Relaxed point defects in BaAl2Te4 (P4/nbm)

Each is one defect in a periodic cell, named by the atoms that it adds and removes. Nearby atoms may have rearranged, and its site needn't be the most stable one. Unless it was free, the lattice is the bulk crystal's, which may come from another functional.

One Te vacancy (Al16Ba8Te31, charge +2), loosely relaxed in r2SCAN+rVV10:
55
Lattice="0 0 -13.4183 8.5505 8.5505 -6.7091 8.5505 -8.5505 -6.7091" pbc="T T T"
Te 14.321 1.498 -21.842
Te 11.468 -1.36 -21.741
Al 8.583 4.3 -20.116
Ba 8.646 8.41 -20.128
Al 12.876 0.048 -20.034
Te 6.944 -5.889 -18.492
Te 14.302 -1.427 -18.419
Te 11.404 1.465 -18.401
Te 7.139 2.861 -18.434
Te 10.023 5.714 -18.408
Al 4.334 -0.012 -16.812
Al 12.906 0.063 -16.785
Al 8.56 4.295 -16.758
Al 7.696 -5.118 -16.156
Te 9.958 -5.73 -15.124
Te 7.077 -2.864 -15.106
Te 2.904 -1.437 -15.132
Te 11.488 -1.341 -15.101
Te 5.77 1.431 -15.15
Te 14.364 1.527 -15.055
Te 9.995 2.854 -15.107
Te 7.163 5.766 -15.093
Ba 4.368 4.274 -13.519
Al 8.582 -4.235 -13.383
Al 4.309 0.028 -13.446
Ba 8.586 0.039 -13.418
Al 12.889 0.062 -13.359
Al 8.578 4.308 -13.406
Ba 12.694 4.381 -13.426
Ba 4.272 -4.205 -13.339
Te 10.044 -2.781 -11.758
Te 2.852 1.495 -11.778
Te 7.134 -5.69 -11.725
Te 5.741 -1.38 -11.736
Te 14.296 -1.432 -11.717
Te 11.401 1.466 -11.701
Te 7.138 2.865 -11.724
Te 9.994 5.746 -11.701
Al 8.603 -4.224 -10.144
Al 12.862 0.023 -10.093
Al 4.277 0.054 -10.102
Al 8.567 4.294 -10.05
Te 10.009 -5.739 -8.466
Te 7.105 -2.821 -8.442
Te 2.84 -1.367 -8.426
Te 5.714 1.494 -8.439
Te 10.037 2.884 -8.397
Te 7.126 5.719 -8.387
Al 7.861 -4.978 -7.295
Ba 8.549 0.087 -6.805
Al 4.308 0.032 -6.74
Ba 4.32 4.311 -6.712
Ba 0.075 -0.007 -6.642
Te 5.774 -1.427 -5.084
Te 2.898 1.459 -5.02

One Te vacancy (Al16Ba8Te31, charge -2), relaxed in r2SCAN+rVV10:
55
Lattice="0 0 -13.4183 8.5505 8.5505 -6.7091 8.5505 -8.5505 -6.7091" pbc="T T T"
Te 11.36 -1.473 -21.859
Te 14.253 1.416 -21.87
Al 12.808 -0.022 -20.193
Ba 12.621 -4.259 -20.118
Al 8.918 -3.917 -19.989
Te 7.29 -5.54 -18.483
Te 14.203 -1.491 -18.497
Te 11.342 1.378 -18.489
Te 7.122 2.802 -18.436
Te 9.96 5.71 -18.449
Al 8.988 -3.848 -17.001
Al 12.764 -0.065 -16.811
Al 8.543 4.258 -16.771
Al 4.27 -0.013 -16.726
Te 11.309 -1.508 -15.159
Te 14.209 1.381 -15.17
Te 9.977 -5.751 -15.068
Te 7.097 -2.834 -15.055
Te 2.808 -1.42 -15.053
Te 5.697 1.449 -15.079
Te 9.985 2.832 -15.1
Te 7.089 5.685 -15.103
Al 8.535 -4.297 -13.462
Al 12.771 -0.046 -13.471
Ba 8.551 -8.536 -13.429
Ba 4.307 -4.264 -13.435
Ba 12.759 -4.317 -13.417
Ba 8.507 -0.064 -13.404
Al 4.264 0.012 -13.374
Al 8.531 4.258 -13.417
Te 14.243 -1.456 -11.776
Te 11.371 1.419 -11.752
Te 7.103 -5.727 -11.723
Te 9.964 -2.873 -11.735
Te 5.68 -1.442 -11.704
Te 2.829 1.442 -11.667
Te 7.066 2.853 -11.726
Te 9.987 5.677 -11.739
Al 12.809 -0.027 -10.104
Al 8.522 4.275 -10.062
Al 8.535 -4.3 -10.026
Al 4.272 -0.015 -10.015
Te 10.006 -5.77 -8.484
Te 7.066 -2.84 -8.464
Te 5.737 1.419 -8.364
Te 9.955 2.822 -8.402
Te 7.099 5.711 -8.377
Te 2.858 -1.478 -8.344
Ba 8.515 -8.411 -6.685
Ba 4.423 -4.307 -6.678
Ba 8.557 -0.193 -6.731
Al 4.288 -0.017 -6.67
Al 8.531 4.262 -6.706
Te 5.73 -1.442 -4.969
Te 2.839 1.394 -4.982

One Ba vacancy (Al16Ba7Te32, charge -2), relaxed in r2SCAN+rVV10:
55
Lattice="0 0 -13.4183 8.5505 8.5505 -6.7091 8.5505 -8.5505 -6.7091" pbc="T T T"
Te 11.38 -1.446 -21.815
Te 14.243 1.416 -21.831
Ba 12.799 -4.299 -20.131
Al 12.808 -0.001 -20.136
Te 9.973 -2.845 -18.457
Te 9.98 5.754 -18.461
Te 7.125 -5.754 -18.449
Te 14.239 -1.422 -18.449
Te 11.374 1.436 -18.449
Te 7.135 2.845 -18.441
Al 8.498 -4.279 -16.813
Al 12.836 0.051 -16.75
Al 8.608 4.291 -16.81
Al 4.27 -0.065 -16.746
Te 9.979 -5.681 -15.125
Te 7.113 -2.828 -15.103
Te 2.791 -1.426 -15.099
Te 11.399 -1.419 -15.106
Te 5.709 1.413 -15.114
Te 14.31 1.422 -15.111
Te 9.991 2.826 -15.113
Te 7.127 5.685 -15.112
Al 8.555 -4.258 -13.425
Ba 4.252 -4.242 -13.424
Ba 12.856 -4.238 -13.425
Al 4.21 -0.005 -13.425
Ba 8.555 -0.002 -13.423
Al 12.897 -0.001 -13.427
Al 8.552 4.256 -13.425
Ba 8.548 8.544 -13.424
Te 14.315 -1.423 -11.754
Te 7.131 -5.683 -11.726
Te 9.999 -2.831 -11.746
Te 5.709 -1.422 -11.746
Te 2.795 1.418 -11.743
Te 11.399 1.413 -11.733
Te 7.115 2.826 -11.736
Te 9.98 5.682 -11.738
Al 12.842 -0.064 -10.104
Al 4.269 0.049 -10.104
Al 8.611 -4.281 -10.036
Al 8.497 4.291 -10.038
Te 9.979 -5.757 -8.398
Te 7.136 -2.847 -8.393
Te 2.866 -1.422 -8.405
Te 5.731 1.434 -8.405
Te 9.969 2.844 -8.41
Te 7.128 5.755 -8.385
Ba 4.307 -4.305 -6.717
Al 8.554 -4.347 -6.714
Al 4.297 -0.001 -6.716
Ba 8.555 -0.01 -6.718
Al 8.554 4.338 -6.715
Te 5.732 -1.439 -5.039
Te 2.871 1.419 -5.014

One Al vacancy (Al15Ba8Te32, charge -3), relaxed in r2SCAN+rVV10:
55
Lattice="0 0 -13.4183 8.5505 8.5505 -6.7091 8.5505 -8.5505 -6.7091" pbc="T T T"
Te 11.414 -1.418 -21.917
Te 14.276 1.445 -21.87
Al 12.823 -0.003 -20.204
Ba 12.719 -4.218 -20.099
Ba 8.606 -0.116 -20.098
Al 8.556 -4.276 -19.948
Te 7.071 -5.757 -18.467
Te 10.051 -2.785 -18.497
Te 14.283 -1.418 -18.512
Te 11.399 1.443 -18.497
Te 7.116 2.837 -18.434
Te 9.974 5.718 -18.449
Al 12.795 -0.039 -16.841
Al 8.551 4.278 -16.772
Al 4.302 -0.04 -16.705
Te 14.235 1.41 -15.212
Te 10.027 -5.757 -15.079
Te 7.051 -2.788 -15.05
Te 11.371 -1.453 -15.145
Te 9.981 2.833 -15.109
Te 7.122 5.715 -15.097
Te 2.816 -1.421 -15.034
Te 5.703 1.44 -15.049
Al 8.543 -4.278 -13.595
Ba 8.603 -8.443 -13.45
Ba 12.708 -4.329 -13.456
Al 12.824 -0.001 -13.491
Ba 4.375 -4.221 -13.444
Ba 8.498 -0.112 -13.447
Al 8.553 4.273 -13.418
Al 4.275 -0.003 -13.343
Te 9.965 -2.861 -11.758
Te 14.245 -1.46 -11.806
Te 11.372 1.422 -11.791
Te 7.128 -5.692 -11.739
Te 2.826 1.45 -11.679
Te 7.104 2.851 -11.729
Te 9.998 5.699 -11.737
Te 5.685 -1.417 -11.63
Al 8.549 -4.27 -10.062
Al 12.854 0.02 -10.136
Al 8.549 4.28 -10.065
Al 4.242 0.02 -9.994
Te 9.969 -5.692 -8.387
Te 7.132 -2.862 -8.367
Te 9.995 2.853 -8.401
Te 7.103 5.699 -8.391
Te 2.85 -1.46 -8.324
Te 5.724 1.422 -8.339
Ba 8.493 -8.444 -6.676
Ba 4.388 -4.33 -6.67
Al 8.546 4.273 -6.709
Al 4.271 0 -6.638
Te 5.726 -1.45 -4.985
Te 2.863 1.41 -4.915

One interstitial Te atom (Al16Ba8Te33, charge -2), relaxed in r2SCAN+rVV10:
57
Lattice="0 0 -13.4183 8.5505 8.5505 -6.7091 8.5505 -8.5505 -6.7091" pbc="T T T"
Te 11.38 -1.434 -21.802
Te 14.165 1.48 -21.778
Al 8.602 4.192 -20.161
Ba 8.557 -0.008 -20.126
Al 12.759 0.044 -20.107
Ba 12.825 4.273 -20.136
Ba 8.553 -8.541 -19.974
Te 7.071 -5.588 -18.487
Te 10.005 -2.829 -18.452
Te 14.239 -1.407 -18.463
Te 10.044 5.588 -18.497
Te 11.327 1.444 -18.385
Te 7.128 2.819 -18.445
Al 8.557 -4.269 -16.775
Al 4.321 -0.013 -16.778
Al 12.797 -0.013 -16.777
Al 8.557 4.281 -16.776
Te 11.335 -1.463 -15.151
Te 5.79 1.445 -15.169
Te 10.047 -5.588 -15.068
Te 7.113 -2.826 -15.099
Te 2.877 -1.406 -15.093
Te 14.236 1.402 -15.108
Te 9.991 2.821 -15.11
Te 7.067 5.586 -15.056
Ba 12.833 -4.265 -13.416
Al 8.591 -4.203 -13.403
Al 4.359 0.043 -13.448
Ba 8.561 -0.005 -13.43
Al 12.755 -0.036 -13.445
Al 8.515 4.193 -13.396
Ba 4.294 4.271 -13.42
Te 14.163 -1.465 -11.78
Te 5.739 -1.432 -11.753
Te 2.955 1.478 -11.774
Te 9.961 5.678 -11.753
Te 7.151 -5.677 -11.736
Te 10.016 -2.782 -11.698
Te 11.372 1.432 -11.739
Te 7.104 2.764 -11.678
Al 8.558 -4.232 -10.068
Te 0.014 -0.009 -10.071
Al 4.293 -0.002 -10.069
Al 12.826 0.001 -10.065
Al 8.559 4.237 -10.07
Te 10.011 2.763 -8.46
Te 9.963 -5.679 -8.4
Te 7.103 -2.78 -8.438
Te 2.955 -1.47 -8.356
Te 5.745 1.435 -8.397
Te 7.155 5.675 -8.388
Ba 0.022 0.009 -6.873
Ba 4.281 -4.256 -6.721
Al 8.527 -4.201 -6.733
Al 4.366 -0.04 -6.693
Te 5.785 -1.464 -4.985
Te 2.887 1.401 -5.033

One interstitial Ba atom (Al16Ba9Te32, charge +2), loosely relaxed in r2SCAN+rVV10:
57
Lattice="0 0 -13.4183 8.5505 8.5505 -6.7091 8.5505 -8.5505 -6.7091" pbc="T T T"
Al 12.849 -0.011 -23.488
Te 11.418 -1.462 -21.842
Te 14.312 1.39 -21.768
Al 8.62 -4.266 -20.149
Al 12.822 -0.064 -20.112
Ba 12.82 4.271 -20.13
Te 7.162 -5.754 -18.494
Te 11.383 1.42 -18.471
Te 9.958 5.751 -18.506
Te 10.021 -2.862 -18.421
Te 14.202 -1.505 -18.39
Te 7.095 2.864 -18.408
Al 8.561 -4.284 -16.776
Al 4.354 -0.008 -16.778
Al 12.764 -0.011 -16.778
Al 8.559 4.293 -16.777
Te 2.915 -1.501 -15.166
Te 14.198 1.498 -15.181
Te 9.952 -5.757 -15.055
Te 7.098 -2.861 -15.135
Te 11.385 -1.429 -15.069
Te 5.736 1.421 -15.086
Te 10.024 2.865 -15.147
Te 7.155 5.746 -15.047
Al 8.495 -4.264 -13.404
Ba 12.83 -4.26 -13.417
Al 4.299 -0.064 -13.443
Ba 8.556 -0.006 -13.425
Al 12.822 0.063 -13.441
Ba 4.299 4.27 -13.432
Al 8.624 4.262 -13.405
Te 9.989 -2.828 -11.776
Te 14.314 -1.402 -11.804
Te 2.807 1.391 -11.79
Te 7.132 2.828 -11.765
Te 7.056 -5.637 -11.666
Te 5.7 -1.461 -11.71
Te 11.422 1.458 -11.7
Te 10.061 5.642 -11.679
Al 8.558 -4.197 -10.068
Ba 0.009 -0.002 -10.07
Al 4.269 -0.009 -10.067
Al 8.558 4.211 -10.069
Te 10.06 -5.638 -8.47
Te 7.056 5.64 -8.455
Te 7.129 -2.828 -8.359
Te 5.699 1.458 -8.437
Te 9.983 2.826 -8.374
Te 2.802 -1.401 -8.334
Ba 4.291 -4.263 -6.716
Ba 8.556 -0.004 -6.713
Al 4.295 0.064 -6.697
Al 8.496 4.261 -6.732
Ba 0.01 0.002 -6.122
Te 5.731 -1.428 -5.069
Te 2.92 1.5 -4.958
Ba 0.009 -0.001 -0.59

One interstitial Al atom (Al17Ba8Te32, charge +3), relaxed in r2SCAN+rVV10:
57
Lattice="0 0 -13.4183 8.5505 8.5505 -6.7091 8.5505 -8.5505 -6.7091" pbc="T T T"
Te 11.326 -1.408 -21.854
Te 14.264 1.408 -21.811
Ba 12.826 -4.167 -20.259
Ba 12.83 4.225 -20.182
Ba 8.572 -0.033 -20.064
Al 12.756 0.023 -20.148
Ba 16.984 -0.018 -19.789
Te 7.146 -5.862 -18.487
Te 9.998 -2.929 -18.429
Te 14.131 -1.453 -18.433
Te 11.323 1.481 -18.449
Te 7.101 2.943 -18.39
Te 9.87 5.983 -18.322
Al 8.517 -4.38 -16.845
Al 12.705 0.005 -16.789
Al 8.496 4.343 -16.687
Te 9.873 -6.02 -15.233
Te 7.134 -2.947 -15.154
Te 14.114 1.479 -15.154
Te 2.821 -1.488 -15.116
Te 11.32 -1.451 -15.113
Te 5.667 1.429 -15.078
Te 9.992 2.92 -15.117
Te 7.148 5.869 -15.072
Ba 16.963 0.052 -13.801
Al 4.345 -0.166 -13.475
Ba 8.567 0.006 -13.481
Al 8.448 -4.437 -13.435
Ba 12.775 -4.215 -13.411
Al 12.75 -0.002 -13.42
Al 8.54 4.324 -13.414
Ba 12.845 4.177 -13.271
Te 9.92 -2.938 -11.837
Te 5.821 -1.539 -11.779
Te 14.268 -1.399 -11.779
Te 7.072 2.876 -11.755
Te 7.014 -5.734 -11.658
Te 2.977 1.373 -11.671
Te 11.322 1.411 -11.683
Te 10.007 5.711 -11.718
Al 8.511 -4.267 -10.062
Al 1.558 -0.223 -10.141
Al 4.683 -0.015 -10.05
Al 12.825 -0.009 -10.073
Al 8.498 4.313 -10.083
Te 6.983 5.758 -8.476
Te 10.013 -5.686 -8.438
Te 7.085 -2.857 -8.361
Te 3.049 -1.436 -8.375
Te 5.823 1.548 -8.358
Te 9.911 2.978 -8.314
Al 8.546 -4.315 -6.715
Al 8.363 4.4 -6.743
Al 4.365 0.193 -6.627
Te 5.683 -1.408 -5.036
Te 2.824 1.498 -4.99
Al 4.239 0.003 -3.345

Te in place of one Al atom (Al15Ba8Te33, charge +3), loosely relaxed in r2SCAN+rVV10:
56
Lattice="0 0 -13.4183 8.5505 8.5505 -6.7091 8.5505 -8.5505 -6.7091" pbc="T T T"
Al 12.81 -0.01 -23.397
Te 14.26 1.438 -21.766
Te 11.374 -1.432 -21.56
Ba 8.634 8.417 -20.188
Ba 12.725 4.221 -20.077
Al 8.561 4.275 -20.13
Al 12.869 0.048 -19.97
Te 6.973 -5.835 -18.797
Te 9.977 -2.837 -18.635
Te 7.122 2.84 -18.429
Te 9.999 5.702 -18.443
Te 14.264 -1.432 -18.304
Te 11.388 1.455 -18.299
Te 8.532 -4.418 -16.769
Al 8.549 4.288 -16.775
Al 12.808 -0.005 -16.673
Te 2.839 -1.435 -15.247
Te 5.711 1.461 -15.249
Te 9.977 2.843 -15.121
Te 7.102 5.703 -15.105
Te 11.4 -1.431 -15.017
Te 7.107 -2.819 -14.881
Te 14.322 1.477 -14.866
Te 10.118 -5.815 -14.769
Al 4.232 0.049 -13.585
Ba 4.375 4.225 -13.467
Ba 12.682 4.365 -13.501
Ba 8.622 0.12 -13.364
Al 8.54 4.277 -13.418
Ba 8.471 8.423 -13.363
Al 12.809 -0.026 -13.273
Al 8.579 -4.286 -13.181
Te 5.733 -1.431 -12.003
Te 2.843 1.434 -11.784
Te 7.107 2.843 -11.72
Te 9.979 5.708 -11.733
Te 7.075 -5.739 -11.641
Te 10.036 -2.782 -11.644
Te 14.287 -1.423 -11.61
Te 11.392 1.454 -11.614
Al 8.552 -4.253 -10.062
Al 4.291 -0.006 -10.149
Al 8.551 4.275 -10.064
Te 10.023 -5.743 -8.483
Te 7.068 -2.784 -8.481
Te 2.815 -1.423 -8.522
Te 5.715 1.452 -8.516
Te 9.994 2.841 -8.41
Te 7.121 5.706 -8.395
Al 8.519 -4.291 -6.942
Al 4.296 -0.028 -6.857
Ba 8.484 0.109 -6.762
Ba 4.416 4.361 -6.629
Te 2.785 1.475 -5.268
Te 5.702 -1.43 -5.108
Al 4.289 0.002 -3.459

Al in place of one Ba atom (Al17Ba7Te32, charge +1), relaxed in r2SCAN+rVV10:
56
Lattice="0 0 -13.4183 8.5505 8.5505 -6.7091 8.5505 -8.5505 -6.7091" pbc="T T T"
Al 12.769 0.2 -23.415
Te 11.423 -1.329 -21.791
Te 14.319 1.527 -21.829
Al 8.597 -4.35 -20.156
Al 12.924 0.063 -20.106
Ba 8.616 -0.013 -20.025
Te 9.478 6.231 -18.737
Te 7.171 -5.77 -18.453
Te 10.019 -2.859 -18.468
Te 14.357 -1.477 -18.513
Te 7.106 2.864 -18.385
Te 11.627 1.492 -18.294
Al 8.524 -4.264 -16.825
Al 8.419 4.525 -16.823
Al 13.04 -0.119 -16.734
Al 4.316 -0.05 -16.738
Te 10.028 3.092 -15.275
Te 11.381 -1.435 -15.172
Te 9.956 -5.7 -15.149
Te 7.151 -2.798 -15.124
Te 2.814 -1.391 -15.093
Te 5.724 1.459 -15.111
Te 7.057 5.823 -15.032
Te 14.734 0.945 -14.828
Ba 8.541 0.062 -13.51
Al 8.615 4.387 -13.452
Al 8.569 -4.237 -13.429
Ba 4.35 -4.141 -13.418
Al 15.898 -1.164 -13.415
Al 12.706 -0.092 -13.391
Al 4.237 0.038 -13.406
Ba 4.24 4.234 -13.429
Te 10 -2.766 -11.764
Te 11.408 1.527 -11.804
Te 7.223 2.896 -11.75
Te 7.159 -5.661 -11.709
Te 5.761 -1.372 -11.746
Te 2.821 1.446 -11.715
Te 10.093 5.777 -11.743
Te 13.992 -1.63 -11.631
Al 4.325 0.084 -10.094
Al 8.758 4.251 -10.138
Al 8.652 -4.248 -10.045
Te 6.918 5.485 -8.513
Te 10 -5.768 -8.427
Te 7.191 -2.819 -8.393
Te 2.908 -1.401 -8.426
Te 5.805 1.439 -8.384
Te 10.068 2.888 -8.32
Ba 4.419 -4.224 -6.741
Al 4.343 -0.001 -6.714
Ba 0.077 0.069 -6.704
Ba 4.141 4.136 -6.734
Al 8.448 4.2 -6.744
Te 5.777 -1.43 -5.018
Te 2.887 1.39 -4.996
